Relaxed structures from a DFT study of one Ar atom in amorphous Al3O3N

They can include metastable forms, forms that only their symmetry keeps from distorting, and reference structures, such as a clean host or a free molecule. Many lattices were held, and may come from another functional. Learned potentials proposed many of the starting structures, and made any amorphous part.

A cell of the film with one added Ar (48 Al, 1 Ar, 16 N and 48 O atoms), relaxed in r2SCAN+rVV10:
113
Lattice="10.8685 0.0318 0.322 0.03 10.8034 -0.1693 0.3227 -0.1764 10.2041" pbc="T T T"
Al 1.329 10.183 -0.023
Al 0.691 1.988 0.272
O 0.405 8.557 0.312
Al 6.149 8.948 0.344
O 7.88 0.495 0.539
Al 3.592 8.43 0.458
Al 9.33 10.228 0.494
Al 8.469 2.187 0.567
O 2.74 4.483 0.626
Al 1.703 6.011 0.62
Al 7.263 4.789 0.694
O 4.695 9.754 1.035
N 10.679 5.917 1.067
N 9.992 2.908 1.196
Al 5.705 2.033 1.409
N 7.168 3.156 1.546
N 2.549 7.309 1.578
O 1.496 10.111 1.745
O 7.694 6.143 1.754
N 7.026 8.791 1.959
N 1.367 2.328 2.134
Al 2.751 3.548 2.119
Al 0.953 8.395 2.172
O 9.556 10.242 2.208
O 4.296 2.693 2.48
Al 9.43 6.127 2.516
O 5.916 0.815 2.721
Al 5.66 9.825 2.656
Al 6.473 7.144 2.811
Al 1.693 0.701 2.947
O 5.298 5.701 3
Al 3.619 6.535 3.047
O 4.67 8.141 3.038
Al 8.552 8.929 3.022
Al 10.56 3.137 3.074
Al 7.979 3.22 3.212
O 2.549 4.95 3.217
N 10.101 7.722 3.208
O 9.186 4.546 3.289
O 3.284 0.226 3.54
O 9.18 1.976 3.519
Al 4.569 1.382 3.719
Al 9.705 0.363 3.921
O 1.9 8.635 3.879
Al 3.629 9.228 4.089
O 7.554 7.465 4.186
N 0.54 0.522 4.423
O 6.688 3.233 4.449
Al 5.557 4.624 4.422
N 0.284 3.593 4.485
O 5.293 10.027 4.461
N 8.841 9.874 4.602
Al 2.073 4.306 4.904
O 3.481 6.959 4.916
Al 9.582 8.117 5.087
Al 1.185 9.929 5.306
N 4.002 4.315 5.375
Al 1.748 7.384 5.358
O 4.841 1.656 5.525
Al 0.565 2.065 5.496
O 6.1 5.871 5.603
O 0.229 8.425 5.586
O 9.274 6.383 5.727
O 3.112 9.8 5.703
Al 10.374 4.984 5.763
Al 6.681 2.052 5.943
O 2.204 2.558 5.859
N 1.201 5.667 5.925
O 8.376 1.546 6.027
Al 7.529 6.854 5.976
Al 4.816 -0.093 6.246
Al 4.372 5.931 6.165
Al 8.165 10.432 6.177
Al 3.785 2.88 6.454
O 8.119 8.536 6.512
O 6.493 0.28 6.858
Ar 5.281 8.398 6.989
O 9.396 4.264 7.117
O 2.229 7.807 7.114
O 1.174 10.349 7.093
O 10.547 1.835 7.348
O 6.734 3.128 7.311
Al 8.879 2.59 7.398
Al 1.319 6.386 7.625
Al 2.709 9.491 7.563
O 3.984 0.005 7.832
O 8.996 10.408 7.849
O 4.545 5.852 7.865
N 7.537 6.67 8.076
Al 8.982 5.581 8.222
Al 10.62 0.347 8.318
N 3.971 2.904 8.285
Al 8.232 8.501 8.294
O 10.509 6.537 8.561
Al 5.789 3.137 8.787
Al 5.918 6.158 8.857
O 8.395 2.016 9
O 2.131 5.687 9.002
O 6.901 9.491 9.015
Al 7.305 0.462 9.132
Al 4.02 1.165 9.146
Al 2.746 3.996 9.093
O 1.138 3.256 9.253
O 2.956 9.065 9.349
O 6.22 4.608 9.744
O 8.984 4.64 9.743
N 5.76 1.507 9.797
O 9.212 8.467 9.85
N 10.99 0.228 10.106
O 2.575 0.881 10.077
O 5.432 7.364 10.087
Al 10.49 7.251 10.213
Al 10.619 4.17 10.365

A cell of the film with one added Ar (48 Al, 1 Ar, 16 N and 48 O atoms), relaxed in r2SCAN+rVV10:
113
Lattice="10.8685 0.0318 0.322 0.03 10.8034 -0.1693 0.3227 -0.1764 10.2041" pbc="T T T"
Al 1.358 10.256 -0.111
Al 0.641 2.031 0.201
O 0.305 8.661 0.183
Al 3.486 8.322 0.318
Al 6.056 8.875 0.343
O 7.818 0.498 0.504
Al 9.309 10.261 0.46
Al 8.418 2.197 0.578
O 2.667 4.536 0.566
Al 1.616 6.018 0.581
Al 7.171 4.753 0.663
N 10.603 5.955 0.972
O 4.526 9.562 0.986
N 9.945 2.951 1.171
Al 5.449 2.065 1.517
N 7.086 3.113 1.583
N 2.421 7.358 1.579
O 7.625 6.132 1.679
O 1.482 10.153 1.757
Al 0.8 8.453 1.919
N 6.866 8.814 1.968
N 1.362 2.386 2.055
Al 2.691 3.637 2.068
O 9.442 10.289 2.214
Al 9.344 6.174 2.404
O 4.348 3.147 2.456
O 4.991 0.701 2.642
Al 5.28 9.625 2.61
Al 6.401 7.078 2.789
O 5.197 5.669 2.856
Al 1.628 0.807 2.961
Al 3.537 6.551 3.006
N 10.055 7.777 2.965
Al 8.424 8.912 3.034
Al 10.588 3.214 3.058
Al 8.013 3.343 3.195
O 2.469 5.016 3.184
O 4.682 7.997 3.196
O 9.204 4.656 3.268
O 9.256 2.1 3.542
Ar 7.212 0.696 3.595
Al 5.091 4.142 3.764
Al 9.687 0.393 3.946
O 7.64 7.456 4.018
O 2.843 0.417 4.18
Al 4.515 0.63 4.378
N 0.429 0.666 4.397
O 6.677 3.468 4.377
N 0.264 3.73 4.461
O 5.365 9.905 4.495
O 0.829 8.606 4.617
N 8.972 9.766 4.71
Al 10.004 8.199 4.783
Al 2.03 4.394 4.913
O 3.416 6.84 4.899
Al 4.616 8.341 5.12
Al 1.643 10.278 5.107
N 4.024 4.265 5.256
Al 0.486 2.18 5.475
O 5.82 6.79 5.466
Al 1.925 7.564 5.543
O 3.006 9.174 5.49
O 5.003 1.746 5.622
Al 10.352 5.162 5.71
O 9.385 6.781 5.745
Al 6.643 2.401 5.874
O 2.107 2.703 5.924
N 1.179 5.788 5.905
Al 7.487 7.235 5.86
O 8.243 1.616 5.992
Al 4.501 5.815 6.052
Al 8.216 10.528 6.235
Al 3.765 2.838 6.383
O 7.304 8.922 6.587
O 1.449 10.516 6.9
O 9.325 4.361 6.995
O 4.673 8.43 7.013
O 10.446 1.829 7.307
O 1.843 7.917 7.279
O 6.75 0.413 7.436
Al 8.807 2.648 7.405
O 6.786 3.297 7.355
Al 3.012 9.313 7.437
Al 5.735 9.761 7.413
Al 1.195 6.37 7.632
O 4.606 5.6 7.745
O 9.307 10.058 7.657
O 4.176 -0.082 7.895
N 7.548 6.79 7.935
Al 10.782 0.272 8.169
N 3.911 2.913 8.221
Al 8.887 5.602 8.181
Al 8.201 8.609 8.243
O 10.398 6.53 8.55
Al 5.905 6.219 8.686
Al 5.69 3.248 8.758
O 8.373 2.032 9.012
Al 2.706 4.034 9.017
O 2.119 5.739 8.966
O 6.746 9.527 9.026
Al 3.974 1.199 9.067
Al 7.122 0.668 9.206
O 1.081 3.308 9.193
O 2.918 9.052 9.308
O 8.893 4.623 9.679
O 6.19 4.696 9.691
N 5.631 1.639 9.875
O 9.068 8.493 9.874
N 10.973 0.251 10.019
O 2.538 0.921 10.018
O 5.355 7.315 9.966
Al 10.386 7.303 10.156
Al 10.542 4.192 10.298

A cell of the film with one added Ar (48 Al, 1 Ar, 16 N and 48 O atoms), relaxed in r2SCAN+rVV10:
113
Lattice="10.8685 0.0318 0.322 0.03 10.8034 -0.1693 0.3227 -0.1764 10.2041" pbc="T T T"
Al 1.342 10.203 -0.122
Al 0.618 1.983 0.176
O 0.343 8.584 0.178
Al 6.067 8.907 0.324
Al 3.507 8.358 0.375
Al 9.281 10.25 0.429
O 7.795 0.475 0.463
Al 8.392 2.17 0.528
O 2.655 4.507 0.564
Al 1.625 6.004 0.582
Al 7.15 4.735 0.655
N 10.608 5.898 0.985
O 4.566 9.611 1.046
N 9.923 2.876 1.124
Al 5.513 1.987 1.509
N 7.055 3.083 1.501
N 2.447 7.328 1.598
O 7.605 6.106 1.671
O 1.461 10.109 1.734
Al 0.807 8.401 1.925
N 6.921 8.749 1.915
N 1.291 2.358 2.039
Al 2.646 3.573 2.041
O 9.428 10.234 2.174
O 4.28 2.983 2.416
Al 9.322 6.081 2.404
Al 5.447 9.611 2.643
O 5.465 0.677 2.759
Al 6.407 7.026 2.78
Al 1.616 0.778 2.905
O 5.222 5.558 2.909
N 10.046 7.709 2.948
Al 10.47 3.146 3.025
Al 3.57 6.5 3.006
Al 8.426 8.874 2.993
Al 7.877 3.132 3.15
O 9.075 4.495 3.151
O 2.487 4.949 3.175
O 4.751 7.953 3.162
O 9.117 1.942 3.464
Al 5.028 3.963 3.737
Al 9.654 0.329 3.901
O 2.92 0.38 4.022
O 7.645 7.43 4.013
O 6.482 2.95 4.248
N 0.428 0.637 4.345
Al 4.594 0.611 4.33
N 0.175 3.726 4.434
O 5.441 9.881 4.509
O 0.84 8.596 4.563
N 8.934 9.736 4.653
Al 10.009 8.178 4.751
Al 2.017 4.361 4.884
O 3.401 6.825 4.856
Al 1.677 10.273 5.046
Al 4.621 8.343 5.107
N 4.038 4.228 5.256
Al 0.455 2.156 5.425
Ar 7.459 4.938 5.415
O 3.021 9.172 5.444
O 5.762 6.917 5.473
Al 1.925 7.556 5.517
O 4.862 1.611 5.716
O 2.079 2.692 5.85
Al 10.393 5.166 5.783
O 9.451 6.817 5.781
O 8.284 1.541 5.947
N 1.222 5.757 5.918
Al 7.469 7.282 5.854
Al 6.565 2.051 5.985
Al 4.501 5.814 6.004
Al 8.235 10.491 6.182
Al 3.723 2.812 6.386
O 7.296 8.936 6.588
O 1.467 10.51 6.848
O 4.637 8.44 7.027
O 9.425 4.333 7.105
O 6.706 0.437 7.335
O 10.457 1.792 7.27
O 6.761 3.158 7.338
O 1.836 7.925 7.251
Al 8.822 2.614 7.368
Al 3.011 9.312 7.435
Al 5.709 9.761 7.389
Al 1.217 6.372 7.641
O 9.307 10.038 7.614
O 4.654 5.591 7.694
O 4.164 -0.088 7.912
N 7.562 6.795 7.938
Al 10.794 0.238 8.13
N 3.88 2.902 8.222
Al 8.906 5.605 8.226
Al 8.213 8.603 8.23
O 10.421 6.516 8.571
Al 5.665 3.242 8.743
Al 5.901 6.24 8.68
O 8.382 1.986 8.963
Al 2.679 4.011 9.023
O 2.14 5.728 8.966
O 6.744 9.556 8.983
Al 3.955 1.19 9.076
Al 7.104 0.665 9.16
O 1.066 3.277 9.178
O 2.937 9.034 9.322
O 8.883 4.612 9.705
O 6.183 4.697 9.661
N 5.621 1.611 9.855
O 9.082 8.48 9.851
N 10.972 0.191 9.979
O 2.523 0.89 10.028
O 5.357 7.352 9.961
Al 10.38 7.266 10.185
Al 10.533 4.147 10.298

A cell of the film (48 Al, 16 N and 48 O atoms), relaxed in r2SCAN+rVV10:
112
Lattice="10.8685 0.0318 0.322 0.03 10.8034 -0.1693 0.3227 -0.1764 10.2041" pbc="T T T"
Al 0.636 2.005 0.179
O 0.322 8.617 0.164
Al 6.064 8.898 0.348
Al 3.506 8.382 0.392
Al 9.295 10.248 0.432
O 7.81 0.484 0.478
Al 8.412 2.18 0.557
O 2.675 4.525 0.562
Al 7.176 4.748 0.639
Al 1.63 6.016 0.577
N 10.608 5.932 0.978
O 4.573 9.628 1.075
N 9.942 2.917 1.151
Al 5.549 2.024 1.543
N 7.094 3.12 1.542
N 2.435 7.353 1.598
O 7.629 6.108 1.671
O 1.477 10.125 1.728
Al 0.795 8.429 1.906
N 6.924 8.759 1.932
N 1.336 2.364 2.035
Al 2.686 3.594 2.048
O 9.427 10.271 2.182
Al 9.34 6.138 2.411
O 4.331 3.03 2.459
Al 5.462 9.635 2.67
O 5.516 0.718 2.812
O 5.193 5.624 2.846
Al 6.417 7.037 2.781
Al 1.643 0.785 2.917
Al 10.523 3.151 3.036
Al 3.558 6.538 3.006
N 10.054 7.756 2.963
Al 8.427 8.907 3.006
Al 7.944 3.29 3.179
O 2.495 4.972 3.176
O 4.75 7.985 3.201
O 9.158 4.597 3.25
O 9.113 2.006 3.489
Al 5.038 4.095 3.75
Al 9.64 0.37 3.912
O 7.647 7.427 4.014
O 2.946 0.404 4.051
N 0.437 0.639 4.341
O 6.616 3.397 4.347
Al 4.625 0.618 4.375
N 0.226 3.694 4.434
O 5.454 9.884 4.545
O 0.806 8.606 4.63
N 8.911 9.774 4.662
Al 9.979 8.197 4.774
Al 2.015 4.363 4.893
O 3.417 6.829 4.882
Al 4.638 8.32 5.112
Al 1.666 10.268 5.064
N 4.008 4.241 5.264
Al 0.472 2.147 5.444
O 3.022 9.17 5.449
O 5.819 6.757 5.467
Al 1.921 7.552 5.521
O 4.98 1.717 5.662
Al 10.339 5.141 5.698
O 9.38 6.773 5.746
O 8.209 1.585 5.936
Al 6.617 2.371 5.857
O 2.09 2.67 5.897
N 1.173 5.766 5.884
Al 7.48 7.211 5.857
Al 4.494 5.792 6.052
Al 8.174 10.516 6.193
Al 3.742 2.812 6.388
O 7.294 8.899 6.576
O 1.456 10.508 6.862
O 9.307 4.342 6.977
O 4.667 8.413 7.002
O 10.419 1.795 7.262
O 6.784 3.269 7.342
O 1.859 7.9 7.261
O 6.742 0.397 7.425
Al 8.78 2.624 7.369
Al 3.022 9.296 7.429
Al 5.732 9.744 7.399
Al 1.197 6.353 7.617
O 9.3 10.034 7.606
O 4.592 5.602 7.75
O 4.176 -0.1 7.897
N 7.538 6.776 7.936
Al 10.773 0.242 8.129
N 3.908 2.895 8.224
Al 8.882 5.586 8.169
Al 8.2 8.595 8.223
O 10.4 6.505 8.538
Al 5.883 6.235 8.698
Al 5.691 3.235 8.758
O 8.371 2.016 8.988
Al 2.707 4.023 9.017
O 2.11 5.723 8.96
O 6.743 9.515 9.012
Al 3.979 1.182 9.075
Al 7.116 0.657 9.188
O 1.082 3.289 9.181
O 2.946 9.044 9.323
O 8.901 4.61 9.668
O 6.184 4.698 9.679
O 9.081 8.481 9.844
N 5.635 1.617 9.889
N 10.969 0.22 9.982
O 2.532 0.896 10.01
O 5.346 7.35 9.989
Al 10.383 7.274 10.147
Al 1.669 10.051 10.069
Al 10.548 4.172 10.295

A cell of the film (48 Al, 16 N and 48 O atoms), relaxed in r2SCAN+rVV10:
112
Lattice="10.7521 0.0574 -0.0054 0.0575 10.6092 -0.0894 -0.0056 -0.0897 10.7715" pbc="T T T"
Al 10.289 10.414 0.108
Al 5.244 0.332 0.289
O 6.847 1.044 0.607
O 8.491 3.979 0.649
O 0.21 8.565 0.614
Al 7.064 2.805 0.673
O 8.965 6.667 0.652
O 4.35 7.019 0.788
O 5.859 9.455 1.007
O 4.069 1.273 1.293
Al 2.514 0.344 1.353
Al 5.543 5.579 1.444
O 9.212 0.264 1.58
Al 1.382 2.984 1.746
N 2.947 3.986 1.749
O 3.063 9.294 1.68
Al 7.484 10.3 1.663
N 5.91 3.663 1.809
Al 1.443 8.416 1.842
Al 4.657 8.435 1.827
Al 4.342 2.809 2.233
Al 9.083 4.166 2.27
O 6.708 6.598 2.322
O 1.75 6.8 2.258
Al 8.389 7.101 2.32
O 8.431 8.835 2.4
O 0.049 3.753 2.506
O 1.787 1.455 2.579
Al 2.774 5.557 2.852
O 0.74 9.67 2.872
O 4.475 5.861 3.068
Al 9.703 10.017 3.067
O 6.743 0.32 3.236
O 8.232 2.95 3.203
N 9.242 5.739 3.33
O 5.185 8.479 3.537
Al 6.518 3.318 3.66
Al 1.045 0.536 3.969
O 10.1 1.066 3.953
O 4.835 2.594 3.967
Al 10.75 4.871 3.965
Al 5.778 6.725 4.039
Al 5.731 10.064 4.162
N 1.713 5.19 4.477
Al 9.06 2.246 4.688
N 6.614 4.823 4.676
O 7.432 7.431 4.731
O 9.593 9.316 4.727
O 4.121 0.179 4.81
Al 8.135 5.793 4.821
O 10.093 3.706 5.176
O 2.93 7.856 5.21
O 2.221 2.095 5.329
Al 4.095 1.988 5.477
O 7.531 2.076 5.545
Al 8.095 8.851 5.522
Al 3.112 9.575 5.494
N 1.424 10.249 5.481
Al 2.207 3.849 5.636
Al 1.742 6.672 5.575
O 6.709 9.983 5.696
O 5.132 6.566 5.789
Al 5.427 4.833 6.062
Al 10.718 9.265 6.237
N 3.855 3.942 6.364
O 8.915 5.797 6.399
O 0.352 7.372 6.38
Al 6.749 0.972 6.623
Al 1.32 1.092 6.679
O 10.435 1.681 6.724
Al 4.036 7.385 6.818
O 5.031 1.469 6.996
Al 10.382 3.415 6.968
O 4.048 9.197 6.985
N 9.009 8.795 7.117
O 1.302 4.019 7.203
O 2.514 6.413 7.266
O 6.298 4.569 7.617
Al 9.476 7.073 7.561
Al 8.042 4.911 7.685
O 1.013 9.332 7.898
Al 2.932 4.548 7.992
O 7.706 0.694 8.102
N 9.129 3.622 8.216
Al 1.36 7.616 8.215
N 2.108 1.218 8.313
Al 3.938 1.562 8.524
Al 4.978 9.142 8.51
Al 8.201 9.626 8.495
N 4.755 7.242 8.571
N 8.167 6.383 8.824
Al 8.508 2.097 8.925
O 10.689 6.976 8.932
O 6.677 8.841 8.89
Al 2.249 10.038 9.134
N 4 3.313 9.25
Al 5.726 4.034 9.244
Al 6.452 6.975 9.167
N 4.255 -0.031 9.522
O 2.467 8.218 9.522
Al 0.859 1.618 9.693
O 6.929 2.785 9.655
O 2.666 5.425 9.673
O 9.857 1.293 9.803
O 9.142 9.268 9.925
Al 3.594 6.927 9.959
N 6.223 5.447 10.393
Al 8.098 5.37 10.432
Al 9.858 7.669 10.353
Al 2.855 3.931 10.618
N 1.319 0.16 10.744
O 1.31 2.998 10.711

A cell of the film with one added Ar (48 Al, 1 Ar, 16 N and 48 O atoms), relaxed in r2SCAN+rVV10:
113
Lattice="10.7521 0.0574 -0.0054 0.0575 10.6092 -0.0894 -0.0056 -0.0897 10.7715" pbc="T T T"
Al 10.283 10.427 0.118
Al 5.242 0.33 0.287
Ar 0.363 5.433 0.273
O 6.841 1.055 0.597
O 8.76 6.832 0.641
O 0.157 8.543 0.645
Al 7.065 2.818 0.677
O 8.47 4.035 0.666
O 4.326 7.02 0.803
O 5.856 9.461 1.016
Al 2.515 0.343 1.338
O 4.065 1.285 1.276
Al 5.516 5.578 1.459
O 9.202 0.28 1.585
O 3.062 9.303 1.679
Al 7.468 10.331 1.677
Al 1.41 2.971 1.771
N 5.905 3.663 1.814
N 2.957 4 1.764
Al 1.433 8.436 1.845
Al 4.651 8.439 1.833
Al 4.344 2.804 2.245
Al 9.086 4.161 2.282
O 6.671 6.604 2.342
O 1.777 6.859 2.362
Al 8.334 7.152 2.359
O 0.047 3.693 2.546
O 8.383 8.889 2.459
O 1.813 1.445 2.585
Al 2.777 5.567 2.88
O 0.734 9.697 2.858
O 4.472 5.855 3.095
Al 9.704 10.037 3.069
O 6.689 0.384 3.221
O 8.23 2.943 3.197
N 9.252 5.746 3.308
O 5.181 8.488 3.545
Al 6.518 3.303 3.665
Al 1.054 0.542 3.97
O 10.107 1.075 3.959
O 4.831 2.595 3.974
Al 10.749 4.861 3.974
Al 5.772 6.727 4.047
Al 5.723 10.08 4.153
N 1.711 5.172 4.487
Al 9.061 2.252 4.685
N 6.623 4.815 4.672
O 7.45 7.428 4.703
O 9.608 9.319 4.721
O 4.115 0.181 4.807
Al 8.14 5.784 4.811
O 10.084 3.709 5.189
O 2.942 7.841 5.217
O 2.223 2.087 5.33
Al 4.097 1.979 5.479
O 7.53 2.084 5.534
Al 8.102 8.856 5.499
Al 3.118 9.564 5.482
N 1.432 10.237 5.466
Al 2.217 3.839 5.643
Al 1.739 6.666 5.567
O 6.721 9.991 5.672
O 5.151 6.565 5.801
Al 5.442 4.827 6.061
Al 10.725 9.261 6.223
N 3.87 3.931 6.361
O 8.9 5.806 6.396
O 0.347 7.369 6.36
Al 6.758 0.976 6.611
Al 1.333 1.067 6.678
O 10.45 1.663 6.728
Al 4.028 7.38 6.812
O 5.04 1.451 6.989
Al 10.403 3.395 6.97
O 4.056 9.197 6.973
N 9.002 8.808 7.1
O 1.323 3.994 7.216
O 2.506 6.403 7.263
Al 9.446 7.088 7.547
O 6.311 4.556 7.612
Al 8.056 4.901 7.69
O 1.033 9.327 7.874
Al 2.964 4.51 7.991
O 7.714 0.714 8.093
N 9.153 3.621 8.205
Al 1.348 7.609 8.194
N 2.127 1.186 8.306
Al 3.954 1.522 8.516
Al 4.988 9.139 8.492
Al 8.198 9.647 8.473
N 4.753 7.253 8.561
N 8.152 6.372 8.826
Al 8.531 2.107 8.926
O 10.639 7.058 8.905
O 6.686 8.842 8.869
Al 2.258 9.998 9.13
N 4.044 3.255 9.239
Al 5.741 4.018 9.235
Al 6.442 6.979 9.151
N 4.313 10.549 9.436
O 2.445 8.173 9.525
Al 0.889 1.571 9.684
O 6.967 2.803 9.661
O 2.764 5.368 9.656
O 9.878 1.317 9.817
O 9.133 9.325 9.909
Al 3.613 6.911 9.953
Al 9.785 7.719 10.341
N 6.169 5.449 10.388
Al 8.028 5.423 10.469
Al 2.938 3.866 10.622
N 1.316 0.104 10.734
O 1.434 2.874 10.735

A cell of the film with one added Ar (48 Al, 1 Ar, 16 N and 48 O atoms), relaxed in r2SCAN+rVV10:
113
Lattice="10.7521 0.0574 -0.0054 0.0575 10.6092 -0.0894 -0.0056 -0.0897 10.7715" pbc="T T T"
N 1.335 0.276 -0.003
Al 10.289 10.437 0.118
Al 5.263 0.31 0.292
O 6.857 1.033 0.625
O 8.483 3.935 0.614
O 8.953 6.655 0.649
O 0.208 8.601 0.63
Al 7.035 2.793 0.652
O 4.404 7.027 0.753
O 5.908 9.441 1.014
O 4.1 1.289 1.267
Al 2.534 0.383 1.372
Al 5.54 5.584 1.423
O 9.21 0.301 1.59
O 3.14 9.338 1.635
Al 1.394 3.004 1.724
N 2.953 4.008 1.72
Al 7.509 10.279 1.68
N 5.9 3.672 1.795
Al 4.7 8.42 1.818
Al 1.526 8.488 1.761
O 1.924 6.849 2.05
Al 4.326 2.815 2.217
Al 9.048 4.075 2.244
O 6.673 6.641 2.309
Al 8.366 7.079 2.316
O 8.53 8.823 2.42
O 0.025 3.701 2.484
O 1.887 1.533 2.596
Al 2.779 5.575 2.812
O 0.827 9.81 2.799
O 4.477 5.852 3.068
Al 9.75 10.133 3.079
O 8.184 2.879 3.195
O 6.77 0.264 3.268
N 9.153 5.613 3.289
Al 6.489 3.336 3.626
O 5.166 8.472 3.551
O 10.192 1.173 3.919
O 4.831 2.577 3.949
Ar 0.112 7.533 3.89
Al 1.132 0.63 4.001
Al 10.699 4.781 3.957
Al 5.769 6.727 4.035
Al 5.712 10.053 4.179
N 1.674 5.175 4.446
Al 9.031 2.215 4.681
N 6.595 4.815 4.672
O 7.477 7.437 4.709
O 4.093 0.168 4.809
Al 8.118 5.768 4.815
O 9.505 9.599 4.815
O 10.062 3.659 5.195
O 2.908 7.819 5.23
O 2.193 2.065 5.299
Al 4.093 1.983 5.471
Al 8.07 8.886 5.536
Al 3.096 9.545 5.498
N 1.414 10.233 5.495
O 7.546 2.04 5.588
Al 2.19 3.83 5.602
Al 1.721 6.633 5.63
O 6.647 9.959 5.737
O 5.144 6.568 5.791
Al 5.409 4.824 6.053
N 3.837 3.92 6.33
Al 10.677 9.356 6.328
O 8.934 5.796 6.382
O 0.388 7.401 6.528
Al 6.735 0.952 6.647
Al 1.335 1.068 6.709
O 10.447 1.638 6.787
Al 4.029 7.366 6.823
O 5.021 1.467 6.994
Al 10.371 3.377 6.979
O 4.023 9.179 6.993
N 8.986 8.774 7.134
O 1.29 4.003 7.175
O 2.525 6.374 7.279
O 6.29 4.553 7.596
Al 9.477 7.062 7.589
Al 8.036 4.9 7.66
Al 2.919 4.546 7.974
O 0.968 9.39 7.966
O 7.695 0.67 8.123
N 9.113 3.611 8.218
Al 1.324 7.645 8.232
N 2.129 1.227 8.329
Al 3.953 1.562 8.532
Al 4.97 9.124 8.51
Al 8.184 9.605 8.519
N 4.748 7.226 8.57
N 8.155 6.361 8.805
Al 8.498 2.082 8.93
O 6.665 8.819 8.909
O 10.674 6.987 8.988
N 3.995 3.323 9.229
Al 5.723 4.028 9.227
Al 6.444 6.955 9.17
Al 2.263 10.057 9.163
N 4.268 -0.04 9.524
O 2.464 8.229 9.521
O 6.896 2.752 9.636
Al 0.86 1.626 9.693
O 2.653 5.429 9.663
O 9.86 1.292 9.809
Al 3.582 6.924 9.958
O 9.121 9.276 9.958
Al 8.112 5.347 10.41
N 6.237 5.424 10.383
Al 9.854 7.688 10.396
Al 2.854 3.943 10.597
O 1.305 3.017 10.693

A cell of the film with one added Ar (48 Al, 1 Ar, 16 N and 48 O atoms), relaxed in r2SCAN+rVV10:
113
Lattice="10.7521 0.0574 -0.0054 0.0575 10.6092 -0.0894 -0.0056 -0.0897 10.7715" pbc="T T T"
Al 10.392 10.353 0.092
Al 5.217 0.375 0.212
O 9.989 5.966 0.311
Ar 7.606 7.787 0.386
Al 6.992 2.85 0.614
O 8.716 3.314 0.555
O 6.841 1.049 0.661
O 0.261 8.529 0.763
O 4.174 7.128 0.977
O 5.701 9.579 1.129
O 4.08 1.398 1.175
Al 2.561 0.431 1.296
Al 5.501 5.636 1.47
O 9.414 0.604 1.587
N 2.961 4.088 1.642
Al 1.444 3.063 1.706
N 5.943 3.729 1.792
O 3.029 9.45 1.836
Al 7.201 10.362 1.847
Al 4.548 8.523 1.964
Al 1.46 8.577 2.01
Al 9.366 2.395 2.087
Al 4.353 2.893 2.194
O 10.695 3.551 2.412
O 6.671 6.65 2.442
O 1.853 1.527 2.517
O 8.408 9.11 2.466
Al 2.789 5.566 2.821
O 1.839 7.119 2.856
Al 8.227 7.367 2.965
O 0.689 9.824 2.955
O 4.476 5.79 3.131
Al 9.707 10.217 3.165
O 8.166 2.706 3.327
O 6.576 0.392 3.412
N 9.4 6.119 3.489
Al 6.545 3.404 3.583
O 5.174 8.496 3.634
Al 10.568 4.808 3.697
O 10.161 1.325 3.863
O 4.833 2.643 3.918
Al 1.141 0.727 4.003
Al 5.765 6.681 4.087
N 1.6 5.079 4.238
Al 5.609 10.078 4.341
N 6.684 4.833 4.7
Al 1.515 6.932 4.72
O 7.501 7.489 4.709
O 9.447 9.645 4.829
O 3.996 0.231 4.865
Al 8.306 5.669 4.878
Al 9.092 2.247 4.975
O 2.101 2.145 5.216
O 9.875 3.898 5.153
O 2.907 7.904 5.211
Al 4.055 2.071 5.447
Al 2.14 3.944 5.527
N 1.319 10.34 5.497
Al 8.065 8.918 5.622
Al 2.99 9.62 5.592
O 5.133 6.547 5.78
O 6.64 9.989 5.841
O 7.603 2.123 5.871
O 0.314 7.409 5.869
Al 5.405 4.806 6.024
Al 10.749 9.176 6.214
N 3.806 3.917 6.25
Al 1.196 1.215 6.63
O 10.306 1.905 6.556
O 8.862 5.694 6.554
Al 3.95 7.365 6.737
Al 6.717 0.979 6.781
O 4.992 1.491 6.982
Al 10.314 3.645 6.96
O 4.008 9.206 6.989
O 1.264 4.023 7.133
N 9.028 8.712 7.153
O 2.564 6.332 7.257
O 6.216 4.492 7.603
Al 9.34 6.998 7.683
Al 7.925 4.8 7.773
O 1.14 9.133 7.804
Al 2.881 4.6 7.903
O 7.733 0.664 8.243
N 2.041 1.145 8.232
Al 1.543 7.45 8.209
Al 3.868 1.52 8.449
Al 5.048 9.098 8.447
N 9.227 3.673 8.483
N 4.817 7.255 8.471
Al 8.294 9.576 8.567
O 10.761 6.902 8.743
O 6.741 8.837 8.901
N 8.138 6.152 8.974
Al 8.521 2.056 9.086
N 3.879 3.261 9.129
Al 2.3 9.899 9.071
Al 5.555 4.03 9.23
Al 6.426 6.802 9.207
N 4.276 -0.051 9.452
O 6.835 2.829 9.615
O 2.615 5.435 9.634
O 2.559 8.111 9.559
O 9.939 1.181 9.745
Al 0.925 1.54 9.667
O 9.4 9.139 9.88
Al 3.823 6.771 9.981
Al 9.108 4.762 10.129
N 5.601 5.487 10.348
Al 10.22 7.444 10.377
Al 2.845 3.94 10.514
N 1.394 0.08 10.697
O 1.325 2.943 10.677
